Relaxed structures from a DFT study of an adlayer of PhEt on Ru(10-15)

They can include metastable forms and reference structures, such as a clean host or a free molecule. Learned potentials proposed many of the starting structures, and made any amorphous part.

A slab (C32H40Ru80), relaxed in rev-vdW-DF2 with the first 40 atoms held:
152
Lattice="12.5651 0 0 -1.1695 10.7792 0 0 0 27.5" pbc="T T F"
Ru 6.883 0.747 6
Ru 6.591 3.442 6
Ru 6.299 6.136 6
Ru 6.006 8.831 6
Ru 0.308 0.034 6.134
Ru 0.016 2.728 6.134
Ru -0.276 5.423 6.134
Ru -0.569 8.118 6.134
Ru 4.544 1.856 6.803
Ru 4.252 4.551 6.803
Ru 3.96 7.246 6.803
Ru 3.667 9.941 6.803
Ru 10.535 1.143 6.937
Ru 10.242 3.838 6.937
Ru 9.95 6.533 6.937
Ru 9.657 9.227 6.937
Ru 2.498 0.271 7.607
Ru 2.205 2.966 7.607
Ru 1.913 5.661 7.607
Ru 1.621 8.355 7.607
Ru 8.196 2.252 7.741
Ru 7.903 4.947 7.741
Ru 7.611 7.642 7.741
Ru 7.318 10.337 7.741
Ru 0.159 1.381 8.41
Ru -0.134 4.075 8.41
Ru -0.426 6.77 8.41
Ru -0.718 9.465 8.41
Ru 6.149 0.667 8.544
Ru 5.857 3.362 8.544
Ru 5.564 6.057 8.544
Ru 5.272 8.752 8.544
Ru 10.385 2.49 9.214
Ru 10.092 5.185 9.214
Ru 9.8 7.88 9.214
Ru 9.508 10.574 9.214
Ru 3.81 1.777 9.348
Ru 3.518 4.471 9.348
Ru 3.225 7.166 9.348
Ru 2.933 9.861 9.348
Ru 8.343 0.905 9.993
Ru 8.057 3.615 10.036
Ru 7.775 6.295 10.026
Ru 7.479 8.981 10.022
Ru 1.768 0.185 10.115
Ru 1.483 2.877 10.121
Ru 1.189 5.585 10.111
Ru 0.898 8.287 10.118
Ru 5.999 2.031 10.747
Ru 5.682 4.699 10.789
Ru 5.398 7.414 10.791
Ru 5.118 10.082 10.771
Ru 11.98 1.304 10.932
Ru 11.682 4.001 10.949
Ru 11.106 9.38 10.943
Ru 11.379 6.689 10.955
Ru 3.919 0.443 11.621
Ru 3.64 3.109 11.641
Ru 3.34 5.819 11.595
Ru 3.061 8.518 11.649
Ru 9.65 2.385 11.684
Ru 8.764 10.51 11.698
Ru 9.037 7.824 11.818
Ru 9.319 5.078 11.862
Ru 1.307 4.258 12.296
Ru 1.007 6.944 12.303
Ru 0.735 9.6 12.321
Ru 1.579 1.534 12.4
Ru 7.607 0.819 12.485
Ru 7.178 3.499 12.482
Ru 6.913 6.192 12.458
Ru 6.652 8.912 12.456
Ru 11.912 2.659 13.142
Ru 11.738 5.352 13.137
Ru 11.408 8.051 13.122
Ru 10.922 10.715 13.15
Ru 5.257 1.955 13.278
Ru 4.905 4.647 13.347
Ru 4.655 7.34 13.34
Ru 4.392 10.026 13.259
C 8.632 6.133 13.906
C 9.072 7.505 14.129
H 7.534 5.925 14.207
C 9.494 5.047 14.287
H 9.066 4.054 14.407
H 8.269 8.213 14.368
C 8.201 1.504 14.486
H 9.213 1.916 14.474
C 8.026 0.09 14.569
C 1.663 0.54 14.641
C 1.744 1.955 14.59
H 2.729 2.417 14.626
H 1.98 4.998 14.578
H 7.758 10.255 14.622
H 1.416 10.733 14.61
C 7.086 2.37 14.815
C 2.978 5.378 14.82
H 2.244 7.432 14.806
C 3.14 6.808 14.884
C 10.31 7.734 14.87
C 0.56 2.74 14.959
C 10.737 5.293 14.982
H 7.306 3.411 15.067
C 5.609 10.298 15.061
C -0.704 10.66 15.102
C 11.178 6.64 15.217
C 5.866 1.813 15.331
C 11.905 2.069 15.292
H 0.713 3.749 15.344
C 3.965 4.507 15.316
C 5.683 0.383 15.4
C 11.845 0.626 15.399
C 5.273 5.058 15.54
C 4.306 7.324 15.538
H 10.348 8.617 15.504
H -0.574 9.658 15.512
H 3.706 3.506 15.649
H 11.126 4.511 15.638
H 5.695 9.342 15.567
C 5.416 6.48 15.742
H 11.126 2.617 15.833
H 5.245 2.421 15.992
H 6.032 4.431 16.013
H 4.279 8.3 16.009
H 2.975 9.741 15.994
H 0.19 7.811 16.118
H 9.277 9.88 16.125
H 0.442 6.072 16.2
H 3.772 0.647 16.33
H 7.494 6.342 16.286
C -0.332 6.854 16.281
H 6.874 7.993 16.279
C 3.421 10.689 16.339
C 10.822 0.1 16.387
H 9.942 0.761 16.377
C 6.611 6.954 16.533
C 11.62 6.826 17.689
C 11.407 0.062 17.808
H 10.855 7.609 17.804
H 4.752 9.791 17.832
C 3.942 10.534 17.775
H 11.138 5.857 17.888
H 11.097 10.157 17.866
C 6.346 6.849 18.044
H 5.513 0.71 18.146
H 11.755 1.061 18.113
H 6.125 5.811 18.332
H 5.486 7.468 18.34
H -0.174 6.988 18.458
H 3.136 10.213 18.452
H 9.482 10.504 18.535
H 7.225 7.184 18.616

A slab (C32H40Ru80), relaxed in rev-vdW-DF2 with the first 40 atoms held:
152
Lattice="12.5651 0 0 -1.1695 10.7792 0 0 0 27.5" pbc="T T F"
Ru 6.883 0.747 6
Ru 6.591 3.442 6
Ru 6.299 6.136 6
Ru 6.006 8.831 6
Ru 0.308 0.034 6.134
Ru 0.016 2.728 6.134
Ru -0.276 5.423 6.134
Ru -0.569 8.118 6.134
Ru 4.544 1.856 6.803
Ru 4.252 4.551 6.803
Ru 3.96 7.246 6.803
Ru 3.667 9.941 6.803
Ru 10.535 1.143 6.937
Ru 10.242 3.838 6.937
Ru 9.95 6.533 6.937
Ru 9.657 9.227 6.937
Ru 2.498 0.271 7.607
Ru 2.205 2.966 7.607
Ru 1.913 5.661 7.607
Ru 1.621 8.355 7.607
Ru 8.196 2.252 7.741
Ru 7.903 4.947 7.741
Ru 7.611 7.642 7.741
Ru 7.318 10.337 7.741
Ru 0.159 1.381 8.41
Ru -0.134 4.075 8.41
Ru -0.426 6.77 8.41
Ru -0.718 9.465 8.41
Ru 6.149 0.667 8.544
Ru 5.857 3.362 8.544
Ru 5.564 6.057 8.544
Ru 5.272 8.752 8.544
Ru 10.385 2.49 9.214
Ru 10.092 5.185 9.214
Ru 9.8 7.88 9.214
Ru 9.508 10.574 9.214
Ru 3.81 1.777 9.348
Ru 3.518 4.471 9.348
Ru 3.225 7.166 9.348
Ru 2.933 9.861 9.348
Ru 8.351 0.913 9.983
Ru 8.038 3.6 10.02
Ru 7.753 6.295 10.013
Ru 7.462 8.993 10.003
Ru 1.764 0.18 10.119
Ru 1.478 2.887 10.125
Ru 1.187 5.585 10.127
Ru 0.895 8.284 10.133
Ru 5.993 2.041 10.767
Ru 5.695 4.707 10.784
Ru 5.408 7.408 10.792
Ru 5.119 10.086 10.77
Ru 11.976 1.304 10.938
Ru 11.394 6.678 10.941
Ru 11.676 3.995 10.968
Ru 11.101 9.354 10.96
Ru 3.916 0.421 11.612
Ru 3.647 3.137 11.623
Ru 3.333 5.821 11.607
Ru 3.057 8.533 11.636
Ru 9.654 2.396 11.69
Ru 9.327 5.098 11.697
Ru 9.033 7.816 11.693
Ru 8.772 10.505 11.697
Ru 1.285 4.257 12.308
Ru 1.004 6.949 12.313
Ru 0.719 9.596 12.329
Ru 1.604 1.526 12.363
Ru 6.941 6.23 12.447
Ru 7.613 0.819 12.451
Ru 6.687 8.879 12.452
Ru 7.212 3.514 12.556
Ru 10.952 10.711 13.145
Ru 11.965 2.646 13.164
Ru 11.597 5.321 13.181
Ru 11.268 8.002 13.172
Ru 4.446 10.075 13.24
Ru 5.237 1.96 13.254
Ru 4.942 4.692 13.347
Ru 4.687 7.377 13.323
H 8.526 5.48 14.023
H 9.482 1.951 14.314
C 9.524 5.854 14.321
C 8.423 1.681 14.392
H 8.8 7.912 14.442
C 8.102 0.3 14.544
C 1.971 1.879 14.503
H 2.973 2.315 14.538
C 9.691 7.282 14.522
C 1.821 0.472 14.569
H 2.024 5.075 14.587
H 7.763 10.369 14.598
H 1.548 10.62 14.55
C 7.459 2.734 14.679
H 2.184 7.516 14.68
C 3.005 5.501 14.812
C 3.1 6.936 14.823
C 0.828 2.711 14.875
C 10.412 4.926 14.928
C 5.624 10.633 15.012
H 10.095 3.895 15.078
C -0.573 10.664 15.05
C 6.155 2.263 15.182
H 7.853 3.643 15.155
H 1.053 3.719 15.21
C 5.827 0.877 15.346
C 12.163 2.122 15.305
C 4.041 4.7 15.329
C 12.022 0.685 15.38
C 10.777 7.718 15.354
H -0.477 9.659 15.441
C 5.329 5.327 15.483
C 11.644 5.429 15.467
C 4.222 7.539 15.472
C 5.399 6.773 15.638
H 7.215 7.932 15.558
H 5.629 9.733 15.627
H 3.833 3.699 15.704
C 11.788 6.819 15.744
H 5.603 2.932 15.84
H 11.477 2.712 15.921
H 6.141 4.756 15.929
H 4.143 8.538 15.898
H 10.691 8.661 15.88
H -0.247 4.75 15.989
H 9.384 9.981 16.01
H 3.107 10.344 16.099
C 10.956 0.175 16.328
H 10.101 0.869 16.31
H 3.939 1.279 16.313
C 6.6 7.418 16.315
C 4.747 0.531 16.35
H 7.991 5.733 16.519
H 0.627 8.282 16.493
H 1.183 6.608 16.591
C 0.298 7.251 16.705
H 6.218 8.216 16.977
C 7.495 6.493 17.14
H 8.292 7.08 17.623
C 11.491 0.074 17.764
C 5.316 0.467 17.775
H 11.168 10.153 17.828
H 6.926 5.977 17.928
H 4.93 10.477 17.857
H 11.847 1.055 18.116
H 5.765 1.431 18.058
C -0.206 7.159 18.156
H 11.478 7.799 18.312
H -0.494 6.126 18.403
H 4.526 0.228 18.503
H 9.537 10.506 18.454
H 0.578 7.475 18.86

A slab (C32H40Ru80), relaxed in rev-vdW-DF2 with the first 40 atoms held:
152
Lattice="12.5651 0 0 -1.1695 10.7792 0 0 0 27.5" pbc="T T F"
Ru 6.883 0.747 6
Ru 6.591 3.442 6
Ru 6.299 6.136 6
Ru 6.006 8.831 6
Ru 0.308 0.034 6.134
Ru 0.016 2.728 6.134
Ru -0.276 5.423 6.134
Ru -0.569 8.118 6.134
Ru 4.544 1.856 6.803
Ru 4.252 4.551 6.803
Ru 3.96 7.246 6.803
Ru 3.667 9.941 6.803
Ru 10.535 1.143 6.937
Ru 10.242 3.838 6.937
Ru 9.95 6.533 6.937
Ru 9.657 9.227 6.937
Ru 2.498 0.271 7.607
Ru 2.205 2.966 7.607
Ru 1.913 5.661 7.607
Ru 1.621 8.355 7.607
Ru 8.196 2.252 7.741
Ru 7.903 4.947 7.741
Ru 7.611 7.642 7.741
Ru 7.318 10.337 7.741
Ru 0.159 1.381 8.41
Ru -0.134 4.075 8.41
Ru -0.426 6.77 8.41
Ru -0.718 9.465 8.41
Ru 6.149 0.667 8.544
Ru 5.857 3.362 8.544
Ru 5.564 6.057 8.544
Ru 5.272 8.752 8.544
Ru 10.385 2.49 9.214
Ru 10.092 5.185 9.214
Ru 9.8 7.88 9.214
Ru 9.508 10.574 9.214
Ru 3.81 1.777 9.348
Ru 3.518 4.471 9.348
Ru 3.225 7.166 9.348
Ru 2.933 9.861 9.348
Ru 8.345 0.906 9.988
Ru 8.045 3.597 10.02
Ru 7.75 6.29 10.01
Ru 7.467 8.989 10.011
Ru 1.773 0.182 10.124
Ru 1.481 2.891 10.12
Ru 1.187 5.583 10.13
Ru 0.898 8.28 10.133
Ru 6.001 2.034 10.75
Ru 5.694 4.713 10.792
Ru 5.403 7.412 10.789
Ru 5.118 10.081 10.771
Ru 11.967 1.292 10.923
Ru 11.397 6.687 10.934
Ru 11.682 4.008 10.961
Ru 11.101 9.379 10.959
Ru 3.928 0.441 11.622
Ru 3.652 3.118 11.645
Ru 3.333 5.82 11.606
Ru 9.661 2.393 11.684
Ru 9.327 5.08 11.705
Ru 9.038 7.799 11.694
Ru 3.056 8.525 11.662
Ru 8.769 10.5 11.694
Ru 1.302 4.253 12.307
Ru 1.004 6.924 12.319
Ru 0.695 9.59 12.34
Ru 1.584 1.545 12.37
Ru 6.924 6.205 12.44
Ru 7.629 0.823 12.476
Ru 7.214 3.56 12.493
Ru 6.673 8.906 12.455
Ru 11.832 2.642 13.129
Ru 11.625 5.345 13.185
Ru 11.29 8.026 13.161
Ru 11.037 10.713 13.163
Ru 5.286 1.966 13.262
Ru 4.934 4.663 13.344
Ru 4.685 7.353 13.34
Ru 4.427 10.04 13.265
H 8.314 7.354 13.976
H 8.875 4.951 14.18
C 9.365 7.084 14.215
C 9.693 5.67 14.331
H 3.217 1.029 14.448
C 8.299 1.533 14.441
H 9.304 1.957 14.382
C 8.134 0.121 14.547
C 2.13 1.131 14.461
C 1.542 2.41 14.576
H 2.203 3.268 14.585
H 2.021 5.141 14.633
H 7.866 10.28 14.602
C 0.149 10.737 14.739
C 7.197 2.406 14.769
C 3.038 5.47 14.869
H 2.369 7.544 14.91
C 10.119 8.05 14.939
H 0.678 9.792 14.917
H 7.435 3.453 14.99
C 3.244 6.889 14.954
C 5.715 10.336 15.038
C 0.191 2.585 15.07
C 10.779 5.286 15.191
H 9.656 9.002 15.193
C 0.008 0.128 15.306
C 5.975 1.857 15.297
C 4.01 4.555 15.321
C 5.795 0.424 15.389
C 11.997 1.431 15.444
C 11.432 7.662 15.368
C 5.345 5.053 15.502
C 4.464 7.359 15.539
H -0.027 3.523 15.573
H 3.738 3.543 15.62
C 11.737 6.257 15.572
H 5.807 9.384 15.55
H 10.772 4.3 15.654
C 5.555 6.473 15.661
H -0.515 8.372 15.924
H 10.977 10.119 15.925
H 5.357 2.47 15.957
H 6.098 4.408 15.957
H 7.655 6.254 16.018
H 7.112 7.931 16.023
H 4.498 8.329 16.022
H 3.108 9.774 16.008
H 10.258 2.462 16.229
C 6.83 6.912 16.332
H 3.905 0.672 16.38
H 10.193 0.71 16.377
C 10.873 1.575 16.442
C 3.558 10.72 16.353
H 0.689 4.969 16.456
H 1.035 6.692 16.541
C 0.222 5.952 16.611
H 4.933 9.811 17.802
C 4.119 10.551 17.773
C 11.431 1.682 17.871
C 6.7 6.856 17.863
H 12.09 2.559 17.972
C -0.386 6 18.023
H 5.696 0.725 18.144
H 12.021 0.79 18.131
H 11.39 5.241 18.138
H 6.456 5.837 18.2
H 11.729 6.984 18.225
H 5.904 7.526 18.22
H 7.644 7.157 18.343
H 3.333 10.221 18.468
H 10.616 1.78 18.603
H 0.384 5.812 18.787

A slab (C48H60Ru80), relaxed in rev-vdW-DF2 with the first 40 atoms held:
188
Lattice="12.5651 0 0 -1.1695 10.7792 0 0 0 27.5" pbc="T T F"
Ru 6.883 0.747 6
Ru 6.591 3.442 6
Ru 6.299 6.136 6
Ru 6.006 8.831 6
Ru 0.308 0.034 6.134
Ru 0.016 2.728 6.134
Ru -0.276 5.423 6.134
Ru -0.569 8.118 6.134
Ru 4.544 1.856 6.803
Ru 4.252 4.551 6.803
Ru 3.96 7.246 6.803
Ru 3.667 9.941 6.803
Ru 10.535 1.143 6.937
Ru 10.242 3.838 6.937
Ru 9.95 6.533 6.937
Ru 9.657 9.227 6.937
Ru 2.498 0.271 7.607
Ru 2.205 2.966 7.607
Ru 1.913 5.661 7.607
Ru 1.621 8.355 7.607
Ru 8.196 2.252 7.741
Ru 7.903 4.947 7.741
Ru 7.611 7.642 7.741
Ru 7.318 10.337 7.741
Ru 0.159 1.381 8.41
Ru -0.134 4.075 8.41
Ru -0.426 6.77 8.41
Ru -0.718 9.465 8.41
Ru 6.149 0.667 8.544
Ru 5.857 3.362 8.544
Ru 5.564 6.057 8.544
Ru 5.272 8.752 8.544
Ru 10.385 2.49 9.214
Ru 10.092 5.185 9.214
Ru 9.8 7.88 9.214
Ru 9.508 10.574 9.214
Ru 3.81 1.777 9.348
Ru 3.518 4.471 9.348
Ru 3.225 7.166 9.348
Ru 2.933 9.861 9.348
Ru 8.36 0.896 10.004
Ru 8.058 3.599 10.004
Ru 7.775 6.285 10.005
Ru 7.473 8.989 10.004
Ru 1.774 0.217 10.146
Ru 1.464 2.889 10.13
Ru 1.19 5.606 10.146
Ru 0.88 8.279 10.13
Ru 5.985 1.995 10.787
Ru 5.709 4.703 10.752
Ru 5.4 7.384 10.787
Ru 5.124 10.092 10.752
Ru 11.681 4.027 10.932
Ru 11.096 9.416 10.932
Ru 11.985 1.319 10.954
Ru 11.4 6.709 10.954
Ru 3.935 0.418 11.64
Ru 3.635 3.104 11.619
Ru 3.351 5.807 11.64
Ru 3.051 8.494 11.619
Ru 9.652 2.423 11.702
Ru 9.067 7.813 11.702
Ru 9.289 5.084 11.842
Ru 8.705 10.474 11.842
Ru 1.314 4.253 12.319
Ru 0.729 9.642 12.319
Ru 7.551 0.802 12.444
Ru 6.966 6.192 12.444
Ru 1.614 1.532 12.457
Ru 7.232 3.452 12.458
Ru 1.029 6.921 12.457
Ru 6.647 8.841 12.458
Ru 11.918 2.733 13.097
Ru 11.333 8.123 13.097
Ru 12.097 0.006 13.155
Ru 5.26 1.885 13.243
Ru 11.513 5.395 13.155
Ru 4.675 7.274 13.243
Ru 4.96 4.619 13.282
Ru 4.375 10.009 13.282
C 8.768 5.174 14.005
C 8.183 10.564 14.005
H 8.493 0.556 14.138
H 7.909 5.946 14.137
H 7.141 3.658 14.338
C 8.293 3.84 14.346
H 6.556 9.048 14.338
C 7.708 9.229 14.345
H 0.531 0.331 14.668
C 1.151 1.315 14.747
H -0.053 5.721 14.668
C 0.566 6.705 14.747
C 10.548 0.252 14.765
C 9.964 5.641 14.765
H 10.557 1.343 14.853
H 11.803 2.567 14.929
H 9.972 6.732 14.853
H 11.218 7.957 14.929
H 4.456 1.295 15.014
C 0.404 2.537 14.985
H 3.303 4.216 15.019
H 3.872 6.685 15.014
C -0.18 7.926 14.986
H 2.718 9.606 15.018
C 5.288 0.545 15.194
C 4.704 5.935 15.194
C 8.92 3.078 15.319
C 8.335 8.467 15.319
C 4.287 4.559 15.365
C 3.702 9.948 15.365
H 8.566 2.067 15.512
H 7.981 7.456 15.51
H 2.66 0.019 15.595
H 2.076 5.41 15.595
C 2.175 0.984 15.705
C 1.591 6.374 15.705
C 6.357 1.007 16.042
H 6.628 2.059 15.985
C 10.29 4.961 16.007
C 5.773 6.397 16.042
H 6.044 7.449 15.985
C 9.704 10.351 16.007
C 0.778 3.36 16.08
C 0.193 8.749 16.081
C 9.855 3.664 16.197
C 9.27 9.053 16.196
C 4.938 3.768 16.345
H 0.205 4.266 16.258
C 4.352 9.157 16.345
H -0.381 9.656 16.258
H 4.584 2.753 16.479
H 3.998 8.142 16.48
H -0.036 0.699 16.844
C 2.431 1.738 16.834
H -0.619 6.087 16.844
C 1.846 7.128 16.835
C 6.962 0.216 16.993
C 1.743 2.971 16.986
C 6.379 5.606 16.992
C 1.157 8.361 16.987
C 11.529 0.336 17.134
H 10.144 3.114 17.094
C 5.953 4.257 17.13
C 10.946 5.726 17.134
H 9.56 8.504 17.093
C 5.366 9.646 17.131
H 10.944 1.262 17.276
H 10.362 6.652 17.275
H 3.93 0.39 17.596
H 8.293 1.772 17.638
H 3.345 5.78 17.597
H 7.705 7.165 17.638
H 1.956 3.599 17.855
H 6.422 3.614 17.881
H 8.287 5.519 17.948
H 1.37 8.989 17.857
H 5.834 9.003 17.883
H 8.865 0.125 17.961
C 7.971 0.771 17.963
C 3.317 1.233 17.951
C 7.39 6.161 17.96
C 2.732 6.623 17.952
H 4.019 2.026 18.264
H 3.433 7.416 18.266
H 11.705 4.114 18.413
H 11.121 9.504 18.412
C 11.048 4.997 18.473
C 10.463 10.386 18.473
H 10.065 4.654 18.83
H 9.48 10.042 18.83
H 1.247 5.364 18.952
H 0.662 10.756 18.953
H 12.049 0.28 19.235
C 2.516 0.803 19.188
H 11.464 5.67 19.235
C 1.931 6.191 19.188
C 7.417 0.863 19.393
H 6.536 1.524 19.429
C 6.846 6.242 19.393
H 5.962 6.898 19.439
H 1.908 1.635 19.577
H 1.322 7.022 19.578
H 6.541 5.252 19.764
H 5.936 10.655 19.767
H 3.192 0.472 19.991
H 2.607 5.86 19.991
H 8.175 1.263 20.084
H 7.606 6.642 20.081
